Relaxed structures: Fd-3m Si(110) on R-3m TlBiS2(01-12)

6 cells of Si(110) on 4 of TlBiS2(01-12), with [1-10] along [01-1-1]; the film is strained by +0.7% and +0.5% in the plane and −0.2% along its normal. The learned potential PET-MAD placed the film on the substrate, for up to three pairs of terminations. DFT then relaxed up to 6 Å on each side of the interface, with the rest of the substrate held and the rest of the film rigid, and the same atoms of each slab alone.

The interface (Bi28H12S56Si144Tl28), relaxed in r2SCAN+rVV10:
268
Lattice="0 7.7228 0 -16.402 0 0 0 0 60.48" pbc="T T F"
S -12.305 6.053 6.664
S -8.205 6.053 6.664
S -4.104 6.053 6.664
S -0.004 6.053 6.664
Tl -12.306 0.903 7.874
Tl -8.205 0.903 7.874
Tl -4.105 0.903 7.874
Tl -0.004 0.903 7.874
Bi -14.358 5.088 8.116
Bi -10.257 5.088 8.116
Bi -6.157 5.088 8.116
Bi -2.056 5.088 8.116
S -14.355 7.155 9.742
S -10.254 7.155 9.742
S -6.154 7.155 9.742
S -2.054 7.155 9.742
S -12.302 3.895 9.915
S -8.201 3.895 9.915
S -4.101 3.895 9.915
S 0 3.895 9.915
Tl -14.349 2.239 11.478
Tl -10.248 2.239 11.478
Tl -6.148 2.239 11.478
Tl -2.047 2.239 11.478
Bi -12.302 6.008 11.527
Bi -8.201 6.008 11.527
Bi -4.101 6.008 11.527
Bi 0 6.008 11.527
S -14.352 5.01 13.142
S -10.251 5.01 13.142
S -6.151 5.01 13.142
S -2.05 5.01 13.142
S -12.302 0.638 13.307
S -8.201 0.638 13.307
S -4.101 0.638 13.307
S 0 0.638 13.307
Tl -12.302 3.368 14.915
Tl -8.201 3.368 14.915
Tl -4.101 3.368 14.915
Tl 0 3.368 14.915
Bi -14.352 7.23 14.915
Bi -10.251 7.23 14.915
Bi -6.151 7.23 14.915
Bi -2.05 7.23 14.915
S -12.302 6.099 16.522
S -8.201 6.099 16.522
S -4.101 6.099 16.522
S 0 6.099 16.522
S -14.352 1.727 16.687
S -10.251 1.727 16.687
S -6.151 1.727 16.687
S -2.05 1.727 16.687
Bi -12.302 0.596 18.295
Bi -8.201 0.596 18.295
Bi -4.101 0.596 18.295
Bi 0 0.596 18.295
Tl -14.352 4.457 18.295
Tl -10.251 4.457 18.295
Tl -6.151 4.457 18.295
Tl -2.05 4.457 18.295
S -14.352 7.187 19.903
S -10.251 7.187 19.903
S -6.151 7.187 19.903
S -2.05 7.187 19.903
S -12.302 2.815 20.067
S -8.201 2.815 20.067
S -4.101 2.815 20.067
S 0 2.815 20.067
Bi -14.352 1.684 21.675
Bi -10.251 1.684 21.675
Bi -6.151 1.684 21.675
Bi -2.05 1.684 21.675
Tl -12.302 5.546 21.675
Tl -8.201 5.546 21.675
Tl -4.101 5.546 21.675
Tl 0 5.546 21.675
S -12.302 0.553 23.283
S -8.201 0.553 23.283
S -4.101 0.553 23.283
S 0 0.553 23.283
S -14.352 3.904 23.447
S -10.251 3.904 23.447
S -6.151 3.904 23.447
S -2.05 3.904 23.447
Bi -4 2.612 24.954
Bi -12.369 2.722 25.038
Bi -8.214 2.834 25.011
Bi -0.003 2.534 25.056
Tl -10.254 6.768 25.114
Tl -14.629 6.418 25.2
Tl -6.005 6.61 25.223
Tl -1.679 6.396 25.615
S -2.071 1.414 26.432
S -14.378 1.4 26.471
S -8.122 5.087 26.648
S -6.191 1.687 26.668
S -10.204 1.917 26.7
S -12.67 4.824 26.875
S -3.681 5.441 27.641
S -16.21 5.01 28.042
Bi -10.327 4.241 28.215
Tl -12.543 7.464 28.221
Bi -6.156 3.717 28.272
Bi -2.036 3.623 28.675
Bi -14.218 3.365 28.828
Tl -9.259 7.427 29.15
S -11.336 2.037 29.576
S -16.254 1.687 29.691
S -8.298 3.192 29.761
S -4.773 1.981 29.937
Tl -4.09 6.772 30.025
Tl -15.21 6.78 30.264
Si -11.564 5.846 31.315
Si -7.627 0.137 31.442
Si -2.065 4.011 31.48
Si -13.212 4.128 31.512
Si -6.232 5.966 31.523
Si -6.112 1.948 31.647
Si -0.829 2.001 31.599
Si -12.004 2.106 31.606
Si -7.414 3.905 31.608
Si -2.169 0.05 31.654
Si -13.02 7.677 31.676
Si -0.773 5.925 31.769
Si -8.965 0.112 33.387
Si -10.363 2.038 33.369
Si -8.98 3.978 33.4
Si -3.495 3.978 33.406
Si -10.348 5.914 33.364
Si -15.788 2.014 33.472
Si -4.802 2.013 33.549
Si -14.48 3.995 33.481
Si -4.909 5.873 33.477
Si -14.435 0.073 33.551
Si -3.518 0.063 33.556
Si -15.819 5.903 33.64
Si -11.672 5.891 35.344
Si -13.018 0.114 35.418
Si -7.634 0.116 35.354
Si -2.123 0.103 35.428
Si -6.254 2.043 35.4
Si -0.772 2.038 35.383
Si -11.675 2.055 35.356
Si -13.064 3.969 35.375
Si -7.631 3.964 35.362
Si -2.154 3.959 35.363
Si -6.271 5.896 35.395
Si -0.819 5.886 35.471
Si -14.443 0.106 37.306
Si -8.976 0.106 37.306
Si -3.509 0.106 37.306
Si -15.804 2.036 37.306
Si -10.336 2.036 37.306
Si -4.869 2.036 37.306
Si -14.443 3.967 37.306
Si -8.976 3.967 37.306
Si -3.509 3.967 37.306
Si -15.804 5.898 37.306
Si -10.336 5.898 37.306
Si -4.869 5.898 37.306
Si -13.07 0.105 39.222
Si -7.603 0.105 39.222
Si -2.135 0.105 39.222
Si -11.709 2.037 39.222
Si -6.242 2.037 39.222
Si -0.775 2.037 39.222
Si -13.07 3.967 39.222
Si -7.603 3.967 39.222
Si -2.135 3.967 39.222
Si -11.709 5.898 39.222
Si -6.242 5.898 39.222
Si -0.775 5.898 39.222
Si -14.443 0.106 41.138
Si -8.976 0.106 41.138
Si -3.509 0.106 41.138
Si -15.804 2.036 41.139
Si -10.336 2.036 41.139
Si -4.869 2.036 41.139
Si -14.443 3.967 41.138
Si -8.976 3.967 41.138
Si -3.509 3.967 41.138
Si -15.804 5.898 41.139
Si -10.336 5.898 41.139
Si -4.869 5.898 41.139
Si -13.07 0.105 43.055
Si -7.603 0.105 43.055
Si -2.135 0.105 43.055
Si -11.709 2.037 43.054
Si -6.242 2.037 43.054
Si -0.775 2.037 43.054
Si -13.07 3.967 43.055
Si -7.603 3.967 43.055
Si -2.135 3.967 43.055
Si -11.709 5.898 43.054
Si -6.242 5.898 43.054
Si -0.775 5.898 43.054
Si -14.443 0.106 44.97
Si -8.976 0.106 44.97
Si -3.509 0.106 44.97
Si -15.804 2.036 44.971
Si -10.336 2.036 44.971
Si -4.869 2.036 44.971
Si -14.443 3.967 44.97
Si -8.976 3.967 44.97
Si -3.509 3.967 44.97
Si -15.804 5.898 44.971
Si -10.336 5.898 44.971
Si -4.869 5.898 44.971
Si -13.07 0.105 46.887
Si -7.603 0.105 46.887
Si -2.135 0.105 46.887
Si -11.709 2.037 46.886
Si -6.242 2.037 46.886
Si -0.775 2.037 46.886
Si -13.07 3.967 46.887
Si -7.603 3.967 46.887
Si -2.135 3.967 46.887
Si -11.709 5.898 46.886
Si -6.242 5.898 46.886
Si -0.775 5.898 46.886
Si -14.443 0.11 48.799
Si -8.975 0.11 48.799
Si -3.508 0.11 48.799
Si -15.801 2.04 48.796
Si -10.334 2.04 48.796
Si -4.867 2.04 48.796
Si -14.443 3.972 48.799
Si -8.975 3.972 48.799
Si -3.508 3.972 48.799
Si -15.801 5.901 48.796
Si -10.334 5.901 48.796
Si -4.867 5.901 48.796
Si -13.065 0.114 50.705
Si -7.597 0.114 50.705
Si -2.13 0.114 50.705
Si -11.712 2.044 50.705
Si -6.245 2.044 50.705
Si -0.777 2.044 50.705
Si -13.065 3.975 50.705
Si -7.597 3.975 50.705
Si -2.13 3.975 50.705
Si -11.712 5.906 50.705
Si -6.245 5.906 50.705
Si -0.777 5.906 50.705
Si -14.456 0.119 52.594
Si -8.988 0.119 52.594
Si -3.521 0.119 52.594
Si -15.789 2.05 52.594
Si -10.321 2.05 52.594
Si -4.854 2.05 52.594
Si -14.456 3.981 52.594
Si -8.988 3.981 52.594
Si -3.521 3.981 52.594
Si -15.789 5.912 52.594
Si -10.321 5.912 52.594
Si -4.854 5.912 52.594
H -13.601 0.121 53.822
H -8.134 0.121 53.822
H -2.667 0.121 53.822
H -11.176 2.05 53.821
H -5.709 2.05 53.821
H -0.242 2.05 53.821
H -13.601 3.983 53.822
H -8.134 3.983 53.822
H -2.667 3.983 53.822
H -11.176 5.912 53.821
H -5.709 5.912 53.821
H -0.242 5.912 53.821

The strained slab of Fd-3m Si(110) alone (H12Si144), relaxed in r2SCAN+rVV10:
156
Lattice="0 7.7228 0 -16.402 0 0 0 0 35.84" pbc="T T F"
Si -13.211 0.161 6.697
Si -7.743 0.161 6.695
Si -2.277 0.161 6.696
Si -13.211 4.023 6.697
Si -7.743 4.022 6.695
Si -2.277 4.023 6.696
Si -12.086 2.092 7.379
Si -6.619 2.092 7.377
Si -1.153 2.092 7.378
Si -12.086 5.954 7.378
Si -6.619 5.953 7.376
Si -1.152 5.954 7.378
Si -14.412 0.16 8.748
Si -8.944 0.16 8.747
Si -3.477 0.16 8.747
Si -14.412 4.021 8.748
Si -8.944 4.021 8.747
Si -3.478 4.021 8.747
Si -15.749 2.091 8.802
Si -10.28 2.091 8.802
Si -4.814 2.091 8.801
Si -15.749 5.952 8.802
Si -10.28 5.952 8.802
Si -4.813 5.952 8.801
Si -13.078 0.16 10.693
Si -7.611 0.16 10.693
Si -2.144 0.16 10.693
Si -11.714 2.091 10.71
Si -6.247 2.091 10.709
Si -0.78 2.091 10.71
Si -13.078 4.021 10.693
Si -7.611 4.022 10.693
Si -2.144 4.021 10.693
Si -11.714 5.952 10.71
Si -6.246 5.952 10.709
Si -0.78 5.952 10.71
Si -14.437 0.16 12.624
Si -8.97 0.16 12.624
Si -3.502 0.16 12.624
Si -15.798 2.09 12.624
Si -10.33 2.09 12.624
Si -4.863 2.09 12.624
Si -14.437 4.021 12.624
Si -8.97 4.021 12.624
Si -3.502 4.021 12.624
Si -15.798 5.951 12.624
Si -10.33 5.951 12.624
Si -4.863 5.951 12.624
Si -13.064 0.159 14.54
Si -7.597 0.159 14.54
Si -2.129 0.159 14.54
Si -11.703 2.09 14.54
Si -6.236 2.09 14.54
Si -0.769 2.09 14.54
Si -13.064 4.021 14.54
Si -7.597 4.021 14.54
Si -2.129 4.021 14.54
Si -11.703 5.952 14.54
Si -6.236 5.952 14.54
Si -0.769 5.952 14.54
Si -14.437 0.16 16.456
Si -8.97 0.16 16.456
Si -3.502 0.16 16.456
Si -15.798 2.09 16.456
Si -10.33 2.09 16.456
Si -4.863 2.09 16.456
Si -14.437 4.021 16.456
Si -8.97 4.021 16.456
Si -3.502 4.021 16.456
Si -15.798 5.951 16.456
Si -10.33 5.951 16.456
Si -4.863 5.951 16.456
Si -13.064 0.159 18.372
Si -7.597 0.159 18.372
Si -2.129 0.159 18.372
Si -11.703 2.09 18.372
Si -6.236 2.09 18.372
Si -0.769 2.09 18.372
Si -13.064 4.021 18.372
Si -7.597 4.021 18.372
Si -2.129 4.021 18.372
Si -11.703 5.952 18.372
Si -6.236 5.952 18.372
Si -0.769 5.952 18.372
Si -14.437 0.16 20.288
Si -8.97 0.16 20.288
Si -3.502 0.16 20.288
Si -15.798 2.09 20.288
Si -10.33 2.09 20.288
Si -4.863 2.09 20.288
Si -14.437 4.021 20.288
Si -8.97 4.021 20.288
Si -3.502 4.021 20.288
Si -15.798 5.951 20.288
Si -10.33 5.951 20.288
Si -4.863 5.951 20.288
Si -13.064 0.159 22.204
Si -7.597 0.159 22.204
Si -2.129 0.159 22.204
Si -11.703 2.09 22.204
Si -6.236 2.09 22.204
Si -0.769 2.09 22.204
Si -13.064 4.021 22.204
Si -7.597 4.021 22.204
Si -2.129 4.021 22.204
Si -11.703 5.952 22.204
Si -6.236 5.952 22.204
Si -0.769 5.952 22.204
Si -14.436 0.164 24.117
Si -8.969 0.164 24.117
Si -3.502 0.164 24.117
Si -15.795 2.094 24.114
Si -10.328 2.094 24.114
Si -4.86 2.094 24.114
Si -14.436 4.025 24.117
Si -8.969 4.025 24.117
Si -3.502 4.025 24.117
Si -15.795 5.955 24.114
Si -10.328 5.955 24.114
Si -4.86 5.955 24.114
Si -13.059 0.168 26.023
Si -7.591 0.168 26.023
Si -2.124 0.168 26.023
Si -11.706 2.098 26.023
Si -6.239 2.098 26.023
Si -0.771 2.098 26.023
Si -13.059 4.029 26.023
Si -7.591 4.029 26.023
Si -2.124 4.029 26.023
Si -11.706 5.959 26.023
Si -6.239 5.959 26.023
Si -0.771 5.959 26.023
Si -14.45 0.173 27.912
Si -8.982 0.173 27.912
Si -3.515 0.173 27.912
Si -15.782 2.104 27.912
Si -10.315 2.104 27.912
Si -4.848 2.104 27.912
Si -14.45 4.034 27.912
Si -8.982 4.034 27.912
Si -3.515 4.034 27.912
Si -15.782 5.965 27.912
Si -10.315 5.965 27.912
Si -4.848 5.965 27.912
H -13.595 0.175 29.14
H -8.128 0.175 29.14
H -2.66 0.175 29.14
H -11.17 2.104 29.139
H -5.703 2.104 29.139
H -0.235 2.104 29.139
H -13.595 4.037 29.14
H -8.128 4.037 29.14
H -2.66 4.037 29.14
H -11.17 5.966 29.139
H -5.703 5.966 29.139
H -0.235 5.966 29.139
